Computed properties of W2InSi3 (P4mm)

This crystal was built from W2GaSi3 (P4mm; itself a constructed crystal) by replacing Ga by In.

Our DFT code relaxed the cell in r2SCAN, with our DFT code's soft PAW datasets, plane waves to 500 eV, Gaussian smearing of 0.1 eV. A copy was also relaxed with PBEsol (our DFT code).

Computing times, on virtual CPUs of a shared AMD EPYC server
Method | k-points | One run
r2SCAN (our DFT code) | 13×13×5 | 59 s on 1 CPU
PBEsol (our DFT code) | 13×13×5 | 30 s on 1 CPU
mBEEF (VASP) | 13×13×5 | not given
SCAN (GPAW) | 13×13×5 | not given
HSE06 (our DFT code) | 11×11×4 | 62 s on 4 CPUs
HSE03 (our DFT code) | 11×11×4 | 59 s on 4 CPUs
One run is the wall time to compute the 6-atom cell from scratch, at fixed geometry with those k-points, plus any analysis of its bands, orbitals and charges, which differs between methods.

The plasma energy is the unscreened one, from the bands' slopes on the Fermi surface, which was sampled on a fine grid of its own, and not on the k-mesh. It is not the plasmon's energy, which is shifted by transitions between bands. Among metals that have been measured, Drude fits to optical data mostly come within 10% of such values for simple and noble metals. They are up to about 40% lower for transition metals and their compounds, and lower still for strongly correlated ones. The mean over directions is a root mean square, and can be far from the value in any one direction: here the values in the basal plane and along c differ by a factor of up to 4.7. Spin-orbit coupling can matter with W: in tests on metals with 5d elements, it lowered the plasma energy by 5% typically and 17% at most. The resistivity is only the part that phonons cause in a perfect, ordered crystal, by the Boltzmann equation with harmonic phonons and no thermal expansion. In tests, half of 74 compounds measured 1.1 to 2 times r2SCAN's value, or 1.2 to 2.1 times PBEsol's, in part from their defects. A quarter measured more, carbides often several times as much, and a few about a third less than was computed. Spin-orbit coupling is left out, and can matter with W: in tests with Ta, W, Re, Ir and Pt, leaving it out put the resistivity 4 to 36% low. The mean over directions is the inverse of the mean conductivity, and is near a polycrystal's value.

Method | Formation energy (eV/atom) | Volume per atom (Å³) | Resistivity from phonons at 300 K (mean over directions), in μΩ cm | Drude plasma energy (mean over directions), in eV
r2SCAN | −0.016 | 15.07 | 39.1 | 2.94
PBEsol | −0.131 | 14.93 | 32.8 | 2.98

It has no band gap in r2SCAN, and the states at the Fermi level are mainly W d. It has none in HSE06 or HSE03 either.

At 0 K, r2SCAN finds no imaginary vibration in a supercell of 192 atoms.

The crystal is tetragonal (P4mm). Its primitive cell in JSON:
{"lattice_angstrom": [[3.2421, 0.0, 0.0], [0.0, 3.2421, 0.0], [0.0, 0.0, 8.6044]], "species": ["Si", "Si", "Si", "In", "W", "W"], "fractional": [[0.0, 0.0, 0.3175], [0.5, 0.5, 0.1615], [0.5, 0.5, 0.8645], [0.0, 0.0, 0.6633], [0.0, 0.0, 0.0079], [0.5, 0.5, 0.4543]]}